Relaxed structures: amorphous Si0.7Be0.3O1.7 on GaN

The learned potential PET-MAD made the insulator by melting and quenching. DFT then relaxed each cell, the stacks only partly.

A periodic stack with two interfaces, and hydrogen caps where the channel is cut (Be14Ga120H18N120O89Si33), relaxed in r2SCAN:
394
Lattice="9.5674 5.5237 0 -9.5674 5.5237 0 0 0 47.044" pbc="T T T"
Ga -1.655 2.804 0.037
Ga 6.334 5.566 0.044
Ga -1.395 8.453 0.011
Ga 1.574 2.772 0.079
Ga -4.893 2.902 0.086
Ga -6.379 5.471 0.082
N 4.684 4.633 0.534
N -0.061 1.84 0.612
N -3.287 1.908 0.616
N -1.61 4.66 0.644
N -6.39 7.34 0.642
N 0.045 7.342 0.631
N 3.142 7.445 0.646
N -3.091 7.504 0.568
N 1.558 4.607 0.694
N -4.682 4.729 0.667
N 7.958 4.712 0.69
N -7.964 4.657 0.755
Ga 4.761 4.605 2.547
Ga -3.202 1.85 2.588
Ga -0.01 1.832 2.579
Ga -7.976 4.604 2.645
Ga -4.765 4.624 2.62
Ga -1.595 4.618 2.589
Ga 1.587 4.608 2.611
Ga 7.975 4.615 2.614
Ga -6.38 7.358 2.593
Ga -3.171 7.387 2.557
Ga 0.011 7.358 2.58
Ga 3.175 7.374 2.59
N 0 0 3.237
N -4.784 2.762 3.237
N -1.595 2.762 3.237
N 1.595 2.762 3.237
N 4.784 2.762 3.237
N -6.378 5.524 3.237
N -3.189 5.524 3.237
N 0 5.524 3.237
N 3.189 5.524 3.237
N 6.378 5.524 3.237
N -1.595 8.286 3.237
N 1.595 8.286 3.237
Ga 0 0 5.194
Ga -4.784 2.762 5.194
Ga -1.595 2.762 5.194
Ga 1.595 2.762 5.194
Ga 4.784 2.762 5.194
Ga -6.378 5.524 5.194
Ga -3.189 5.524 5.194
Ga 0 5.524 5.194
Ga 3.189 5.524 5.194
Ga 6.378 5.524 5.194
Ga -1.595 8.286 5.194
Ga 1.595 8.286 5.194
N -3.189 1.841 5.835
N 0 1.841 5.835
N 3.189 1.841 5.835
N -7.973 4.603 5.835
N -4.784 4.603 5.835
N -1.595 4.603 5.835
N 1.595 4.603 5.835
N 4.784 4.603 5.835
N 7.973 4.603 5.835
N -3.189 7.365 5.835
N 0 7.365 5.835
N 3.189 7.365 5.835
Ga -3.189 1.841 7.792
Ga 0 1.841 7.792
Ga 3.189 1.841 7.792
Ga -7.973 4.603 7.792
Ga -4.784 4.603 7.792
Ga -1.595 4.603 7.792
Ga 1.595 4.603 7.792
Ga 4.784 4.603 7.792
Ga 7.973 4.603 7.792
Ga -3.189 7.365 7.792
Ga 0 7.365 7.792
Ga 3.189 7.365 7.792
N 0 0 8.432
N -4.784 2.762 8.432
N -1.595 2.762 8.432
N 1.595 2.762 8.432
N 4.784 2.762 8.432
N -6.378 5.524 8.432
N -3.189 5.524 8.432
N 0 5.524 8.432
N 3.189 5.524 8.432
N 6.378 5.524 8.432
N -1.595 8.286 8.432
N 1.595 8.286 8.432
Ga 0 0 10.389
Ga -4.784 2.762 10.389
Ga -1.595 2.762 10.389
Ga 1.595 2.762 10.389
Ga 4.784 2.762 10.389
Ga -6.378 5.524 10.389
Ga -3.189 5.524 10.389
Ga 0 5.524 10.389
Ga 3.189 5.524 10.389
Ga 6.378 5.524 10.389
Ga -1.595 8.286 10.389
Ga 1.595 8.286 10.389
N -3.189 1.841 11.029
N 0 1.841 11.029
N 3.189 1.841 11.029
N -7.973 4.603 11.029
N -4.784 4.603 11.029
N -1.595 4.603 11.029
N 1.595 4.603 11.029
N 4.784 4.603 11.029
N 7.973 4.603 11.029
N -3.189 7.365 11.029
N 0 7.365 11.029
N 3.189 7.365 11.029
H -3.189 1.841 12.049
H 0 1.841 12.049
H 3.189 1.841 12.049
H -7.973 4.603 12.049
H -1.595 4.603 12.049
H 4.784 4.603 12.049
H -3.189 7.365 12.049
H 0 7.365 12.049
H 3.189 7.365 12.049
H -3.189 1.841 16.009
H 0 1.841 16.009
H 3.189 1.841 16.009
H -7.973 4.603 16.009
H -1.595 4.603 16.009
H 4.784 4.603 16.009
H -3.189 7.365 16.009
H 0 7.365 16.009
H 3.189 7.365 16.009
N -3.189 1.841 17.029
N 0 1.841 17.029
N 3.189 1.841 17.029
N -7.973 4.603 17.029
N -4.784 4.603 17.029
N -1.595 4.603 17.029
N 1.595 4.603 17.029
N 4.784 4.603 17.029
N 7.973 4.603 17.029
N -3.189 7.365 17.029
N 0 7.365 17.029
N 3.189 7.365 17.029
Ga 0 0 17.669
Ga -4.784 2.762 17.669
Ga -1.595 2.762 17.669
Ga 1.595 2.762 17.669
Ga 4.784 2.762 17.669
Ga -6.378 5.524 17.669
Ga -3.189 5.524 17.669
Ga 0 5.524 17.669
Ga 3.189 5.524 17.669
Ga 6.378 5.524 17.669
Ga -1.595 8.286 17.669
Ga 1.595 8.286 17.669
N 0 0 19.626
N -4.784 2.762 19.626
N -1.595 2.762 19.626
N 1.595 2.762 19.626
N 4.784 2.762 19.626
N -6.378 5.524 19.626
N -3.189 5.524 19.626
N 0 5.524 19.626
N 3.189 5.524 19.626
N 6.378 5.524 19.626
N -1.595 8.286 19.626
N 1.595 8.286 19.626
Ga -3.189 1.841 20.266
Ga 0 1.841 20.266
Ga 3.189 1.841 20.266
Ga -7.973 4.603 20.266
Ga -4.784 4.603 20.266
Ga -1.595 4.603 20.266
Ga 1.595 4.603 20.266
Ga 4.784 4.603 20.266
Ga 7.973 4.603 20.266
Ga -3.189 7.365 20.266
Ga 0 7.365 20.266
Ga 3.189 7.365 20.266
N -3.189 1.841 22.223
N 0 1.841 22.223
N 3.189 1.841 22.223
N -7.973 4.603 22.223
N -4.784 4.603 22.223
N -1.595 4.603 22.223
N 1.595 4.603 22.223
N 4.784 4.603 22.223
N 7.973 4.603 22.223
N -3.189 7.365 22.223
N 0 7.365 22.223
N 3.189 7.365 22.223
Ga 0 0 22.863
Ga -4.784 2.762 22.863
Ga -1.595 2.762 22.863
Ga 1.595 2.762 22.863
Ga 4.784 2.762 22.863
Ga -6.378 5.524 22.863
Ga -3.189 5.524 22.863
Ga 0 5.524 22.863
Ga 3.189 5.524 22.863
Ga 6.378 5.524 22.863
Ga -1.595 8.286 22.863
Ga 1.595 8.286 22.863
N 0 0 24.82
N -4.784 2.762 24.82
N -1.595 2.762 24.82
N 1.595 2.762 24.82
N 4.784 2.762 24.82
N -6.378 5.524 24.82
N -3.189 5.524 24.82
N 0 5.524 24.82
N 3.189 5.524 24.82
N 6.378 5.524 24.82
N -1.595 8.286 24.82
N 1.595 8.286 24.82
Ga 4.782 4.59 25.446
Ga 3.206 7.355 25.448
Ga -1.597 10.123 25.434
Ga 0.005 1.826 25.489
Ga 3.184 1.855 25.483
Ga -7.97 4.603 25.454
Ga -4.784 4.595 25.468
Ga -1.589 4.601 25.504
Ga 1.59 4.602 25.477
Ga -3.201 7.363 25.463
Ga 0.012 7.361 25.475
Ga 6.375 7.365 25.464
N 3.15 1.874 27.429
N 4.788 4.547 27.353
N -4.78 4.568 27.412
N 1.563 4.595 27.426
N -3.205 7.323 27.405
N 3.264 7.308 27.362
N 6.393 7.344 27.408
N -1.612 10.067 27.353
N 1.615 10.102 27.389
N 0.004 1.749 27.462
N -1.571 4.574 27.532
N 0.044 7.354 27.454
Ga -6.393 5.527 28.006
Ga 3.223 5.478 28.016
Ga 6.361 5.48 27.98
Ga -1.613 8.24 27.95
Ga 1.699 8.267 28.019
Ga -0.017 10.911 28.044
Ga -1.586 2.677 28.073
Ga 1.558 2.769 28.101
Ga 4.77 2.774 28.114
Ga -3.204 5.492 28.057
Ga 0.038 5.53 28.132
Ga 4.813 8.25 28.075
O 3.222 5.053 29.743
O 6.327 5.204 29.721
O 2.24 8.221 29.726
O -6.202 5.719 29.801
O -0.119 10.284 29.778
O -1.61 2.374 29.934
O 0.98 3.031 29.894
O -3.464 5.626 29.929
O -4.758 7.942 29.917
O -1.558 7.982 29.862
O -4.611 2.688 29.97
O 0.036 5.724 30.116
Si -4.889 6.422 30.376
Si -0.233 2.4 30.812
Si 3.455 8.141 30.755
Si -0.872 9.328 30.788
Si -0.77 6.896 30.931
Be -3.197 2.559 31.065
Be 0.929 4.422 31.07
Si 3.416 5.238 31.343
Si 6.271 5.316 31.325
Be -3.09 5.293 31.519
O 0.038 8.169 31.557
O 0.18 1.13 31.709
O -6.178 3.849 31.742
O 3.418 6.831 31.655
O -0.294 3.66 31.849
O 7.56 4.372 31.752
O 4.863 4.676 31.851
O 6.491 6.8 31.851
O -2.873 3.847 31.974
O 2.104 4.596 31.994
O -4.67 5.985 31.982
O -1.822 6.271 32.022
Be -1.536 3.853 32.727
Si -5.805 4.982 32.784
O -7.123 5.901 32.916
Si 0.889 0.678 33.102
Be -2.007 6.865 33.598
O 0.03 10.512 33.697
O -1.435 8.195 33.889
O -5.237 4.327 34.088
O 0.94 1.938 34.152
O -1.12 3.802 34.296
Be -4.673 2.975 34.439
O 4.539 7.001 34.428
O -2.623 5.84 34.546
Si -0.574 9.31 34.608
Be 0.229 3.206 34.675
Be 2.198 2.419 35.054
Si -2.274 4.508 35.301
O -5.969 7.577 35.266
O 0.71 8.604 35.348
O -3.358 3.25 35.403
O 1.291 3.547 35.762
O -1.483 9.953 35.832
Si 4.188 6.433 35.859
O 0.837 6.059 36.103
O 3.298 5.117 36.165
O -3.647 8.52 36.281
Be -3.215 2.184 36.48
Si 0.424 7.556 36.549
Si 1.762 4.849 36.642
Si -5.032 7.729 36.556
O 3.409 7.664 36.559
O 5.6 6.377 36.743
O -1.737 4.586 36.845
Si -2.174 8.857 36.831
O -1.164 7.569 36.875
O -4.548 6.232 37.087
O 3.704 2.808 37.789
O -2.695 2.439 37.928
O -6.016 4.218 37.925
O 1.287 7.996 37.859
Si 2.876 8.263 37.928
O 1.477 4.671 38.23
Si -2.152 3.952 38.296
Si -4.91 5.311 38.321
Be 6.021 6.616 38.271
O -2.206 9.343 38.36
Be 2.826 2.027 38.677
O -3.495 4.721 38.902
O 1.355 2.16 38.965
O -0.83 3.858 39.227
O 3.557 7.533 39.211
Si 0.816 3.628 39.323
O 5.997 5.753 39.443
O -5.99 6.215 39.387
O 1.302 10.034 39.4
Si 6.948 4.528 39.741
Si -7.044 5.224 40.247
O 8.346 5.101 40.413
O -3.296 8.933 40.723
Si 0.283 10.216 40.708
O -6.008 4.128 40.821
Si 3.73 8.005 40.756
O 1.336 3.897 40.856
O -8.144 5.745 41.366
O 5.114 7.61 41.381
O 2.488 7.401 41.621
O 0.279 8.87 41.612
O 3.832 3.681 41.755
Si 5.401 3.411 42.084
Si 2.26 3.63 42.169
Si 1.391 8.15 42.523
Be 5.405 7.689 42.822
O -3.92 7.517 42.892
O 2.17 2.208 42.981
O 5.909 4.676 42.954
O -1.942 4.248 43.14
O 1.782 4.766 43.229
O 6.841 7.089 43.294
O -0.274 2.167 43.523
O 0.661 7.098 43.486
O 2.092 9.301 43.479
O 8.507 4.942 43.658
Si -1.707 2.804 43.761
Si 7.017 5.458 43.813
O -5.373 5.483 43.853
O 4.605 8.36 43.913
Si 1.157 1.915 44.223
Si -5.997 4.012 44.17
Si -4.31 6.667 44.223
Si 1.143 5.776 44.293
Be -1.784 5.002 44.485
Be 0.153 10.239 44.535
O -3.015 5.909 45.047
O -8.539 5.978 45.011
O -0.267 5.377 45.114
O 1.501 3.003 45.35
O -1.964 3.196 45.328
O 6.5 5.492 45.316
O -4.941 7.675 45.292
O 2.202 6.2 45.446
O -6.308 3.962 45.799
O 0.038 9.237 45.79
Ga 1.547 8.423 46.931
Ga 4.765 2.757 47
Ga -9.503 5.501 47.034
Ga 0.001 5.51 47.032
Ga 3.047 5.618 47.015
Ga -3.124 5.664 47.01

A periodic stack with two interfaces, and hydrogen caps where the channel is cut (Be14Ga120H18N120O89Si33), relaxed in r2SCAN:
394
Lattice="9.5674 5.5237 0 -9.5674 5.5237 0 0 0 48.3458" pbc="T T T"
Ga 4.752 2.853 0.034
Ga 3.318 5.412 0.001
Ga -3.187 5.53 0.021
Ga -6.379 5.433 0.068
Ga 0.03 5.471 0.063
Ga -1.599 8.24 0.079
Ga 4.769 8.22 0.072
N 0.015 1.869 0.527
N 1.682 4.546 0.589
N -6.359 7.314 0.604
N 0.02 7.317 0.647
N 3.124 7.304 0.589
N -3.246 7.389 0.642
N -1.521 10.117 0.605
N -3.115 1.829 0.669
N -4.752 4.543 0.657
N -1.6 4.595 0.664
N 4.913 4.665 0.745
N 1.564 10.089 0.732
Ga 0.004 1.848 2.536
Ga -3.17 1.837 2.6
Ga -4.777 4.597 2.601
Ga -1.6 4.594 2.6
Ga 1.613 4.588 2.566
Ga 4.804 4.615 2.65
Ga 7.987 4.61 2.575
Ga -6.38 7.359 2.569
Ga -3.204 7.369 2.596
Ga 0.011 7.36 2.599
Ga 3.171 7.355 2.579
Ga 1.584 10.121 2.628
N 0 0 3.237
N -4.784 2.762 3.237
N -1.595 2.762 3.237
N 1.595 2.762 3.237
N 4.784 2.762 3.237
N -6.378 5.524 3.237
N -3.189 5.524 3.237
N 0 5.524 3.237
N 3.189 5.524 3.237
N 6.378 5.524 3.237
N -1.595 8.286 3.237
N 1.595 8.286 3.237
Ga 0 0 5.194
Ga -4.784 2.762 5.194
Ga -1.595 2.762 5.194
Ga 1.595 2.762 5.194
Ga 4.784 2.762 5.194
Ga -6.378 5.524 5.194
Ga -3.189 5.524 5.194
Ga 0 5.524 5.194
Ga 3.189 5.524 5.194
Ga 6.378 5.524 5.194
Ga -1.595 8.286 5.194
Ga 1.595 8.286 5.194
N -3.189 1.841 5.835
N 0 1.841 5.835
N 3.189 1.841 5.835
N -7.973 4.603 5.835
N -4.784 4.603 5.835
N -1.595 4.603 5.835
N 1.595 4.603 5.835
N 4.784 4.603 5.835
N 7.973 4.603 5.835
N -3.189 7.365 5.835
N 0 7.365 5.835
N 3.189 7.365 5.835
Ga -3.189 1.841 7.792
Ga 0 1.841 7.792
Ga 3.189 1.841 7.792
Ga -7.973 4.603 7.792
Ga -4.784 4.603 7.792
Ga -1.595 4.603 7.792
Ga 1.595 4.603 7.792
Ga 4.784 4.603 7.792
Ga 7.973 4.603 7.792
Ga -3.189 7.365 7.792
Ga 0 7.365 7.792
Ga 3.189 7.365 7.792
N 0 0 8.432
N -4.784 2.762 8.432
N -1.595 2.762 8.432
N 1.595 2.762 8.432
N 4.784 2.762 8.432
N -6.378 5.524 8.432
N -3.189 5.524 8.432
N 0 5.524 8.432
N 3.189 5.524 8.432
N 6.378 5.524 8.432
N -1.595 8.286 8.432
N 1.595 8.286 8.432
Ga 0 0 10.389
Ga -4.784 2.762 10.389
Ga -1.595 2.762 10.389
Ga 1.595 2.762 10.389
Ga 4.784 2.762 10.389
Ga -6.378 5.524 10.389
Ga -3.189 5.524 10.389
Ga 0 5.524 10.389
Ga 3.189 5.524 10.389
Ga 6.378 5.524 10.389
Ga -1.595 8.286 10.389
Ga 1.595 8.286 10.389
N -3.189 1.841 11.029
N 0 1.841 11.029
N 3.189 1.841 11.029
N -7.973 4.603 11.029
N -4.784 4.603 11.029
N -1.595 4.603 11.029
N 1.595 4.603 11.029
N 4.784 4.603 11.029
N 7.973 4.603 11.029
N -3.189 7.365 11.029
N 0 7.365 11.029
N 3.189 7.365 11.029
H -3.189 1.841 12.049
H 0 1.841 12.049
H 3.189 1.841 12.049
H -7.973 4.603 12.049
H -1.595 4.603 12.049
H 4.784 4.603 12.049
H -3.189 7.365 12.049
H 0 7.365 12.049
H 3.189 7.365 12.049
H -3.189 1.841 16.009
H 0 1.841 16.009
H 3.189 1.841 16.009
H -7.973 4.603 16.009
H -1.595 4.603 16.009
H 4.784 4.603 16.009
H -3.189 7.365 16.009
H 0 7.365 16.009
H 3.189 7.365 16.009
N -3.189 1.841 17.029
N 0 1.841 17.029
N 3.189 1.841 17.029
N -7.973 4.603 17.029
N -4.784 4.603 17.029
N -1.595 4.603 17.029
N 1.595 4.603 17.029
N 4.784 4.603 17.029
N 7.973 4.603 17.029
N -3.189 7.365 17.029
N 0 7.365 17.029
N 3.189 7.365 17.029
Ga 0 0 17.669
Ga -4.784 2.762 17.669
Ga -1.595 2.762 17.669
Ga 1.595 2.762 17.669
Ga 4.784 2.762 17.669
Ga -6.378 5.524 17.669
Ga -3.189 5.524 17.669
Ga 0 5.524 17.669
Ga 3.189 5.524 17.669
Ga 6.378 5.524 17.669
Ga -1.595 8.286 17.669
Ga 1.595 8.286 17.669
N 0 0 19.626
N -4.784 2.762 19.626
N -1.595 2.762 19.626
N 1.595 2.762 19.626
N 4.784 2.762 19.626
N -6.378 5.524 19.626
N -3.189 5.524 19.626
N 0 5.524 19.626
N 3.189 5.524 19.626
N 6.378 5.524 19.626
N -1.595 8.286 19.626
N 1.595 8.286 19.626
Ga -3.189 1.841 20.266
Ga 0 1.841 20.266
Ga 3.189 1.841 20.266
Ga -7.973 4.603 20.266
Ga -4.784 4.603 20.266
Ga -1.595 4.603 20.266
Ga 1.595 4.603 20.266
Ga 4.784 4.603 20.266
Ga 7.973 4.603 20.266
Ga -3.189 7.365 20.266
Ga 0 7.365 20.266
Ga 3.189 7.365 20.266
N -3.189 1.841 22.223
N 0 1.841 22.223
N 3.189 1.841 22.223
N -7.973 4.603 22.223
N -4.784 4.603 22.223
N -1.595 4.603 22.223
N 1.595 4.603 22.223
N 4.784 4.603 22.223
N 7.973 4.603 22.223
N -3.189 7.365 22.223
N 0 7.365 22.223
N 3.189 7.365 22.223
Ga 0 0 22.863
Ga -4.784 2.762 22.863
Ga -1.595 2.762 22.863
Ga 1.595 2.762 22.863
Ga 4.784 2.762 22.863
Ga -6.378 5.524 22.863
Ga -3.189 5.524 22.863
Ga 0 5.524 22.863
Ga 3.189 5.524 22.863
Ga 6.378 5.524 22.863
Ga -1.595 8.286 22.863
Ga 1.595 8.286 22.863
N 0 0 24.82
N -4.784 2.762 24.82
N -1.595 2.762 24.82
N 1.595 2.762 24.82
N 4.784 2.762 24.82
N -6.378 5.524 24.82
N -3.189 5.524 24.82
N 0 5.524 24.82
N 3.189 5.524 24.82
N 6.378 5.524 24.82
N -1.595 8.286 24.82
N 1.595 8.286 24.82
Ga -0.009 1.853 25.434
Ga -1.6 4.597 25.411
Ga 1.601 4.605 25.418
Ga -3.192 7.373 25.445
Ga -0.026 7.37 25.448
Ga -7.968 4.634 25.48
Ga -4.8 4.615 25.477
Ga 4.788 4.607 25.508
Ga 7.956 4.609 25.526
Ga -6.371 7.357 25.483
Ga 3.202 7.351 25.459
Ga 6.367 7.354 25.537
N -0.027 1.891 27.346
N -1.607 4.616 27.301
N 1.591 4.626 27.32
N -3.204 7.403 27.347
N 3.165 1.831 27.42
N -4.835 4.658 27.397
N 3.164 7.342 27.441
N -0.046 7.406 27.446
N -7.998 4.627 27.48
N 4.768 4.616 27.468
N 7.932 4.633 27.51
N 6.315 7.353 27.547
Ga 1.58 8.299 27.809
Ga 1.582 2.802 27.894
Ga -0.033 5.517 27.916
Ga -3.2 5.561 27.9
Ga -1.61 2.8 28.026
Ga -4.815 8.26 28.046
Ga -0.046 0.068 28.067
Ga -4.87 2.83 28.13
Ga 3.163 5.492 28.099
Ga -1.668 8.288 28.148
Ga -6.403 5.524 28.299
Ga 6.317 5.482 28.28
O -5.696 3.629 29.668
O 0.185 5.411 29.708
O -2.979 5.544 29.678
O -0.058 0.642 29.792
O -1.639 3.14 29.807
O -4.678 8.172 29.846
O 1.386 3.019 29.867
O 2.847 5.216 29.884
O -7.012 6.167 29.931
O -1.962 8.245 29.952
O 6.253 4.867 30.224
O 5.077 7.067 30.296
Si 1.223 1.389 30.418
Si 1.438 4.665 30.397
Si -2.322 4.386 30.529
Si -3.369 8.726 30.591
Si -4.967 2.934 30.942
Be 5.908 6.095 31.158
O -3.586 3.721 31.405
O -1.467 5.01 31.763
O 0.026 7.478 31.827
O 0.973 1.676 31.982
O 1.133 4.99 31.978
O -3.572 8.312 32.208
Si -0.205 5.893 32.265
O 3.722 8.404 32.293
O 0.093 10.338 32.315
O 6.288 6.392 32.568
Si 0.14 8.802 32.79
Be -3.208 4.305 32.901
O -3.756 5.696 32.879
Si 0.33 0.718 33.116
Si -4.03 7.163 33.283
O 1.494 8.664 33.626
Si 3.088 8.728 33.734
O -1.006 1.228 33.827
Si -2.614 1.651 33.789
O -2.768 3.243 33.837
O -0.607 6.054 33.861
O -5.547 7.279 33.89
O -1.062 8.681 33.881
O -5.992 4.649 34.275
O -8.07 6.197 34.259
Si -6.496 6.148 34.619
Si -1.344 7.274 34.59
O -3.008 7.269 34.717
O 3.392 7.606 34.835
O 6.289 6.645 35.205
O -0.849 7.337 36.123
O 2.195 5.63 36.224
O -6.327 6.418 36.224
Si 2.865 7.067 36.266
Be -3.285 7.181 36.364
Si 5.879 7.02 36.723
Be 2.425 4.304 36.849
O 1.71 2.971 36.883
O 1.649 8.082 36.891
O -3.316 8.683 36.915
Be 7.286 4.31 37.032
O -3.106 5.813 37.049
O 4.273 7.09 37.095
Si 0.074 8.027 37.236
O -3.006 2.825 37.286
O -0.652 9.684 37.303
Si 2.334 1.593 37.378
Be 5.262 4.294 37.374
O 6.299 5.5 37.398
Be -2.787 4.286 37.543
O 3.783 4.243 37.812
O -8.345 5.999 37.833
Be -2.716 6.146 38.504
Si 0.001 10.769 38.465
O 3.231 1.881 38.733
O -0.387 7.455 38.657
O -2.126 4.804 38.995
O 8.386 6.136 39.096
Si 3.482 3.415 39.21
O -3.341 7.119 39.382
Be -0.679 8.459 39.722
O 0.192 9.784 39.775
O 2.167 3.977 39.959
O 4.828 3.671 40.09
Be -1.395 1.565 40.312
O -2.004 9.042 40.423
Si -1.686 4.495 40.535
Be 8.362 4.889 40.477
Si -3.47 8.24 40.454
O -1.702 2.926 40.716
O -0.146 5.027 40.837
Si 1.221 4.219 41.262
O 8.225 6.015 41.504
O -2.706 5.207 41.621
O -3.761 7.633 41.916
O 0.807 2.89 42.055
O 5.938 7.058 42.168
O 2.131 5.08 42.313
Si -3.729 6.126 42.493
O -5.268 5.503 42.576
Si 7.331 6.426 42.8
Be -0.175 2.956 43.149
O 3.791 8.484 43.075
Si 4.837 7.286 43.331
O -1.277 1.969 43.656
Si -5.879 4.462 43.689
Si 2.841 4.936 43.751
O 6.902 5.252 43.754
O 4.069 5.956 43.764
O -3.223 6.327 44.032
O 3.355 3.459 44.227
O -0.451 4.044 44.339
O -7.388 4.689 44.326
O 5.851 7.663 44.556
O -0.299 6.772 44.719
O -0.761 9.448 44.716
Be -1.39 2.923 44.938
O -4.847 4.58 44.917
O 1.822 5.361 44.934
Be 7.58 4.779 44.992
Si 0.226 5.308 45.168
Si -4.066 5.927 45.364
Si -0.472 8.146 45.554
Si 3.389 2.861 45.742
O -5.142 7.107 45.788
Si -7.902 4.57 45.889
Si 6.201 7.109 46.012
O 1.929 2.531 46.35
O 6.802 5.596 46.346
O 1.055 8.509 46.328
O -2.038 2.583 46.354
O -9.041 5.552 46.48
O -3.122 5.537 46.572
O -1.623 8.011 46.649
O -0.092 4.981 46.684
O -6.576 4.596 46.805
O 4.848 7.275 46.843
O 4.049 3.888 46.866
Ga 1.64 2.716 48.171
Ga -1.594 2.799 48.294
Ga -9.496 5.527 48.275
Ga 6.478 5.514 48.34
Ga 1.561 8.298 48.332
